Relaxed structures: F-43m GaAs(110) on I-42d CuBSe2(101)

4 cells of GaAs(110) on 3 of CuBSe2(101), with [1-11] along [1-3-1]; the film is strained by −1.0% and −2.7% in the plane and +1.3% along its normal. The learned potential PET-MAD placed the film on the substrate, for up to three pairs of terminations. DFT then relaxed up to 6 Å on each side of the interface, with the rest of the substrate held and the rest of the film rigid, and the same atoms of each slab alone.

The interface (48 As, 24 B, 24 Cu, 48 Ga and 48 Se atoms), relaxed in r2SCAN+rVV10:
192
Lattice="7.91 5.4954 0 -7.91 5.4954 0 0 0 56" pbc="T T F"
Se -3.991 6.02 7.19
Se 1.282 6.02 7.19
Se 6.555 6.02 7.19
Se -1.547 3.812 7.888
Se 3.727 3.812 7.888
Se 1.09 9.307 7.888
B -2.347 1.992 8.073
B -4.984 7.487 8.073
B 0.29 7.487 8.073
B -2.644 5.412 8.608
B 2.629 5.412 8.608
B -0.008 10.907 8.608
Se 1.237 1.632 9.003
Se -1.399 7.128 9.003
Se 3.874 7.128 9.003
Cu -0.058 3.471 9.736
Cu -2.695 8.966 9.736
Cu 2.579 8.966 9.736
Se -3.705 5.069 10.362
Se 1.568 5.069 10.362
Se 6.841 5.069 10.362
Cu -5.27 6.785 10.895
Cu 0.004 6.785 10.895
Cu 5.277 6.785 10.895
Se -1.321 3.096 11.711
Se 3.953 3.096 11.711
Se 1.316 8.592 11.711
B -2.639 4.658 12.086
B 2.634 4.658 12.086
B -0.002 10.153 12.086
Se 1.075 0.86 12.654
Se -1.562 6.356 12.654
Se 3.712 6.356 12.654
B 0 2.55 13.233
B -2.637 8.046 13.233
B 2.637 8.046 13.233
Se -3.955 4.124 13.598
Se 1.318 4.124 13.598
Se -1.318 9.619 13.598
Cu -5.273 5.931 14.389
Cu 0 5.931 14.389
Cu 5.273 5.931 14.389
Se -1.075 2.125 14.968
Se -3.712 7.621 14.968
Se 1.562 7.621 14.968
Cu -2.637 3.815 15.546
Cu 2.637 3.815 15.546
Cu 0 9.311 15.546
Se -6.592 5.622 16.338
Se -1.318 5.622 16.338
Se 3.955 5.622 16.338
B 0 1.7 16.703
B -2.637 7.196 16.703
B 2.637 7.196 16.703
Se -4.198 3.39 17.281
Se 1.075 3.39 17.281
Se -1.562 8.886 17.281
B -5.273 5.08 17.859
B 0 5.08 17.859
B 5.273 5.08 17.859
Se -1.318 1.158 18.224
Se -3.955 6.654 18.224
Se 1.318 6.654 18.224
Cu -2.637 2.965 19.016
Cu 2.637 2.965 19.016
Cu 0 8.461 19.016
Se -1.081 4.643 19.594
Se -6.351 4.682 19.561
Se 4.201 4.687 19.595
Cu -2.693 6.28 20.175
Cu 2.603 6.338 20.194
Cu -0.127 0.804 20.27
Se 1.295 2.593 20.926
Se -1.41 8.124 20.866
Se 3.967 8.136 20.948
B -5.27 4.22 21.267
B -0.012 4.178 21.319
B 5.249 4.237 21.342
Se -4.183 5.86 21.949
Se 1.043 5.884 21.915
Se 6.321 5.876 22.152
B -0.086 7.592 22.348
B 2.625 2.088 22.442
B -2.721 2.111 22.557
Se 1.134 9.256 22.591
Se 3.852 3.744 22.783
Se -1.27 3.642 22.91
Cu -2.629 5.438 23.68
Cu 2.435 5.486 23.813
Cu -7.725 5.446 24.109
Se -1.12 7.292 24.081
Se 3.881 7.416 24.196
Se 1.815 1.721 24.279
Cu 0.633 3.736 24.453
Cu -2.387 9.16 24.457
Cu 2.248 9.04 24.625
As -2.584 5.023 26.089
As 1.426 5.145 26.142
As 5.402 4.891 26.344
As -6.449 4.762 26.403
Ga -4.6 6.325 26.378
Ga -0.601 6.402 26.393
Ga 3.539 6.353 26.448
Ga -0.51 0.645 26.581
Ga -2.589 3.781 28.203
Ga 1.44 3.793 28.218
As 3.357 2.338 28.295
As -0.556 2.39 28.252
As -0.588 7.758 28.405
As 3.41 7.808 28.374
Ga -2.529 9.157 28.413
Ga 1.381 9.106 28.502
Ga -0.575 1.011 30.32
As -2.564 5.034 30.324
As 1.413 5.045 30.331
Ga -4.521 6.47 30.335
As -6.512 5.098 30.394
As 5.378 5.074 30.376
Ga -0.582 6.402 30.397
Ga 3.393 6.437 30.379
As -0.571 2.318 32.378
Ga -2.549 3.71 32.378
Ga 1.406 3.71 32.378
As -4.526 7.814 32.378
As -0.571 7.814 32.378
As 3.384 7.814 32.378
Ga -2.549 9.205 32.378
Ga 1.406 9.205 32.378
Ga -0.572 0.962 34.402
As -6.504 5.066 34.402
As -2.549 5.066 34.402
As 1.406 5.066 34.402
As 5.361 5.066 34.402
Ga -4.527 6.458 34.402
Ga -0.572 6.458 34.402
Ga 3.383 6.458 34.402
As -0.571 2.318 36.426
Ga -2.549 3.71 36.426
Ga 1.406 3.71 36.426
As -4.526 7.814 36.426
As -0.571 7.814 36.426
As 3.384 7.814 36.426
Ga -2.549 9.205 36.426
Ga 1.406 9.205 36.426
Ga -0.572 0.962 38.45
As -6.504 5.066 38.45
As -2.549 5.066 38.45
As 1.406 5.066 38.45
As 5.361 5.066 38.45
Ga -4.527 6.458 38.45
Ga -0.572 6.458 38.45
Ga 3.383 6.458 38.45
As -0.571 2.318 40.474
Ga -2.549 3.71 40.474
Ga 1.406 3.71 40.474
As -4.526 7.814 40.474
As -0.571 7.814 40.474
As 3.384 7.814 40.474
Ga -2.549 9.205 40.474
Ga 1.406 9.205 40.474
Ga -0.572 0.962 42.498
As -6.504 5.066 42.498
As -2.549 5.066 42.498
As 1.406 5.066 42.498
As 5.361 5.066 42.498
Ga -4.527 6.458 42.498
Ga -0.572 6.458 42.498
Ga 3.383 6.458 42.498
As -0.573 2.293 44.539
Ga -2.55 3.694 44.5
Ga 1.405 3.694 44.5
As -4.528 7.788 44.539
As -0.573 7.788 44.539
As 3.382 7.788 44.539
Ga -2.55 9.19 44.5
Ga 1.405 9.19 44.5
As -6.507 5.068 46.518
As -2.552 5.068 46.518
As 1.403 5.068 46.518
As 5.358 5.068 46.518
Ga -0.574 0.977 46.634
Ga -4.529 6.473 46.634
Ga -0.574 6.473 46.634
Ga 3.381 6.473 46.634
Ga -2.556 3.299 48.15
Ga 1.399 3.299 48.15
Ga -2.556 8.794 48.15
Ga 1.399 8.794 48.15
As -0.579 2.11 48.829
As -4.534 7.606 48.829
As -0.579 7.606 48.829
As 3.376 7.606 48.829

The strained slab of F-43m GaAs(110) alone (48 As and 48 Ga atoms), relaxed in r2SCAN+rVV10:
96
Lattice="7.91 5.4954 0 -7.91 5.4954 0 0 0 35.84" pbc="T T F"
As -6.507 4.858 6.526
As -2.554 4.858 6.525
As 1.401 4.859 6.526
As 5.357 4.86 6.526
Ga -0.574 0.549 7.212
Ga -4.53 6.045 7.212
Ga -0.577 6.045 7.212
Ga 3.379 6.044 7.212
Ga -2.552 3.728 8.72
Ga 1.403 3.728 8.72
Ga 5.358 3.728 8.721
Ga 1.403 9.223 8.72
As -0.574 2.319 8.84
As -4.529 7.815 8.84
As -0.574 7.814 8.84
As 3.381 7.814 8.84
As -6.506 5.037 10.811
As -2.551 5.037 10.811
As 1.403 5.037 10.811
As 5.358 5.037 10.812
Ga -0.574 0.944 10.861
Ga -4.529 6.439 10.861
Ga -0.574 6.439 10.861
Ga 3.381 6.439 10.861
As -0.573 2.314 12.86
Ga -2.551 3.706 12.86
Ga 1.404 3.706 12.86
As -4.528 7.81 12.86
As -0.573 7.81 12.86
As 3.382 7.81 12.86
Ga -2.551 9.201 12.86
Ga 1.404 9.201 12.86
Ga -0.574 0.958 14.884
As -6.506 5.062 14.884
As -2.551 5.062 14.884
As 1.404 5.062 14.884
As 5.359 5.062 14.884
Ga -4.529 6.454 14.884
Ga -0.574 6.454 14.884
Ga 3.381 6.454 14.884
As -0.573 2.314 16.908
Ga -2.551 3.706 16.908
Ga 1.404 3.706 16.908
As -4.528 7.81 16.908
As -0.573 7.81 16.908
As 3.382 7.81 16.908
Ga -2.551 9.201 16.908
Ga 1.404 9.201 16.908
Ga -0.574 0.958 18.932
As -6.506 5.062 18.932
As -2.551 5.062 18.932
As 1.404 5.062 18.932
As 5.359 5.062 18.932
Ga -4.529 6.454 18.932
Ga -0.574 6.454 18.932
Ga 3.381 6.454 18.932
As -0.573 2.314 20.956
Ga -2.551 3.706 20.956
Ga 1.404 3.706 20.956
As -4.528 7.81 20.956
As -0.573 7.81 20.956
As 3.382 7.81 20.956
Ga -2.551 9.201 20.956
Ga 1.404 9.201 20.956
Ga -0.574 0.958 22.98
As -6.506 5.062 22.98
As -2.551 5.062 22.98
As 1.404 5.062 22.98
As 5.359 5.062 22.98
Ga -4.529 6.454 22.98
Ga -0.574 6.454 22.98
Ga 3.381 6.454 22.98
As -0.575 2.289 25.021
Ga -2.552 3.69 24.982
Ga 1.403 3.69 24.982
As -4.53 7.784 25.021
As -0.575 7.784 25.021
As 3.38 7.784 25.021
Ga -2.552 9.186 24.982
Ga 1.403 9.186 24.982
As -6.509 5.064 27
As -2.554 5.064 27
As 1.401 5.064 27
As 5.356 5.064 27
Ga -0.576 0.973 27.116
Ga -4.531 6.469 27.116
Ga -0.576 6.469 27.116
Ga 3.379 6.469 27.116
Ga -2.558 3.295 28.632
Ga 1.397 3.295 28.632
Ga -2.558 8.79 28.632
Ga 1.397 8.79 28.632
As -0.581 2.106 29.311
As -4.536 7.602 29.311
As -0.581 7.602 29.311
As 3.374 7.602 29.311

The interface (48 As, 24 B, 24 Cu, 48 Ga and 48 Se atoms), relaxed in r2SCAN+rVV10:
192
Lattice="7.91 5.4954 0 -7.91 5.4954 0 0 0 56" pbc="T T F"
Se -3.314 2.655 7.211
Se 1.959 2.655 7.211
Se -0.678 8.151 7.211
Cu 0.083 1.523 7.481
Cu -2.554 7.018 7.481
Cu 2.72 7.018 7.481
Cu -5.023 3.924 8.263
Cu 0.25 3.924 8.263
Cu 5.524 3.924 8.263
Se -4.029 6.006 8.813
Se 1.244 6.006 8.813
Se 6.517 6.006 8.813
B -2.696 2.156 9.112
B 2.577 2.156 9.112
B -0.06 7.652 9.112
Se -1.565 3.82 9.74
Se 3.709 3.82 9.74
Se 1.072 9.315 9.74
B 0.003 0.025 10.309
B -2.634 5.52 10.309
B 2.639 5.52 10.309
Se 1.303 1.599 10.676
Se -1.333 7.095 10.676
Se 3.94 7.095 10.676
Cu -0.002 3.41 11.466
Cu -2.639 8.906 11.466
Cu 2.634 8.906 11.466
Se -3.711 5.089 12.041
Se 1.562 5.089 12.041
Se 6.835 5.089 12.041
Cu -5.273 6.781 12.616
Cu 0 6.781 12.616
Cu 5.273 6.781 12.616
Se -1.318 3.092 13.407
Se 3.955 3.092 13.407
Se 1.318 8.588 13.407
B -2.637 4.666 13.772
B 2.637 4.666 13.772
B 0 10.161 13.772
Se 1.075 0.86 14.351
Se -1.562 6.356 14.351
Se 3.712 6.356 14.351
B 0 2.55 14.929
B -2.637 8.046 14.929
B 2.637 8.046 14.929
Se -3.955 4.124 15.294
Se 1.318 4.124 15.294
Se -1.318 9.619 15.294
Cu -5.273 5.931 16.086
Cu 0 5.931 16.086
Cu 5.273 5.931 16.086
Se -1.075 2.125 16.664
Se -3.712 7.621 16.664
Se 1.562 7.621 16.664
Cu -2.637 3.815 17.242
Cu 2.637 3.815 17.242
Cu 0 9.311 17.242
Se -6.592 5.622 18.034
Se -1.318 5.622 18.034
Se 3.955 5.622 18.034
B 0 1.7 18.399
B -2.637 7.196 18.399
B 2.637 7.196 18.399
Se -4.198 3.39 18.977
Se 1.075 3.39 18.977
Se -1.562 8.886 18.977
B -5.273 5.073 19.532
B -0.011 5.068 19.576
B 5.279 5.097 19.558
Se -1.351 1.231 19.883
Se -3.951 6.642 19.922
Se 1.327 6.631 19.948
Cu 2.649 2.96 20.702
Cu 0.039 8.463 20.675
Cu -2.83 2.953 20.871
Se -6.387 4.719 21.234
Se -1.06 4.557 21.318
Se 4.18 4.697 21.287
Cu 0.209 1.052 21.721
Cu -2.637 6.236 21.842
Cu 2.66 6.475 21.922
Se -1.361 8.112 22.543
Se 1.483 2.739 22.764
Se 3.848 8.254 22.885
B -5.354 4.235 22.952
B 5.369 4.255 22.967
B 0.052 4.257 23.06
Se 6.292 6.129 23.149
Se -4.146 5.878 23.612
Se 1.029 5.958 23.685
B -0.222 7.664 24.162
B 2.83 2.21 24.284
Se 1.024 9.348 24.435
Se 4.235 3.742 24.587
B -1.381 1.732 24.701
Se -1.052 3.646 24.672
As -1.138 7.04 26.028
Ga -3.265 5.746 26.11
As 2.864 7.114 26.166
As -5.381 6.998 26.256
Ga -7.128 5.319 26.381
Ga 0.896 5.762 26.408
As -1.363 0.968 26.511
Ga 4.376 5.365 26.589
As -3.198 4.224 28.137
Ga -1.277 2.735 28.234
Ga -1.208 8.218 28.217
As 0.69 4.161 28.258
Ga 2.828 8.162 28.304
Ga 2.589 2.715 28.381
As 0.815 9.528 28.4
As 4.638 3.956 28.47
As -1.262 1.402 30.3
Ga -7.219 5.466 30.347
Ga -3.197 5.459 30.273
Ga 0.725 5.473 30.319
As -5.225 6.807 30.345
As -1.237 6.874 30.285
As 2.729 6.854 30.345
Ga 4.694 5.471 30.363
Ga -1.246 2.714 32.345
Ga 2.708 2.714 32.345
As -3.224 4.106 32.344
As 0.731 4.106 32.344
As 4.686 4.106 32.344
Ga -1.247 8.209 32.345
Ga 2.708 8.209 32.345
As 0.731 9.601 32.344
As -1.246 1.358 34.368
Ga -7.179 5.461 34.369
Ga -3.224 5.461 34.369
Ga 0.731 5.461 34.369
Ga 4.686 5.462 34.369
As -5.201 6.853 34.368
As -1.246 6.853 34.368
As 2.709 6.853 34.368
Ga -1.246 2.714 36.393
Ga 2.708 2.714 36.393
As -3.224 4.106 36.392
As 0.731 4.106 36.392
As 4.686 4.106 36.392
Ga -1.247 8.209 36.393
Ga 2.708 8.209 36.393
As 0.731 9.601 36.392
As -1.246 1.358 38.416
Ga -7.179 5.461 38.417
Ga -3.224 5.461 38.417
Ga 0.731 5.461 38.417
Ga 4.686 5.462 38.417
As -5.201 6.853 38.416
As -1.246 6.853 38.416
As 2.709 6.853 38.416
Ga -1.246 2.714 40.441
Ga 2.708 2.714 40.441
As -3.224 4.106 40.44
As 0.731 4.106 40.44
As 4.686 4.106 40.44
Ga -1.247 8.209 40.441
Ga 2.708 8.209 40.441
As 0.731 9.601 40.44
As -1.246 1.358 42.465
Ga -7.179 5.461 42.465
Ga -3.224 5.461 42.465
Ga 0.731 5.461 42.465
Ga 4.686 5.462 42.465
As -5.201 6.853 42.465
As -1.246 6.853 42.465
As 2.709 6.853 42.465
Ga -1.247 2.729 44.466
Ga 2.708 2.729 44.466
As -3.225 4.131 44.506
As 0.73 4.131 44.506
As 4.685 4.131 44.506
Ga -1.247 8.225 44.466
Ga 2.708 8.225 44.466
As 0.73 9.626 44.506
As -1.25 1.355 46.484
As -5.205 6.851 46.484
As -1.25 6.851 46.484
As 2.705 6.851 46.484
Ga -7.181 5.446 46.601
Ga -3.226 5.446 46.601
Ga 0.729 5.446 46.601
Ga 4.684 5.446 46.601
Ga -1.254 3.125 48.116
Ga 2.701 3.125 48.116
Ga -1.254 8.62 48.116
Ga 2.701 8.62 48.116
As -3.232 4.313 48.796
As 0.723 4.313 48.796
As 4.678 4.313 48.796
As 0.723 9.809 48.796
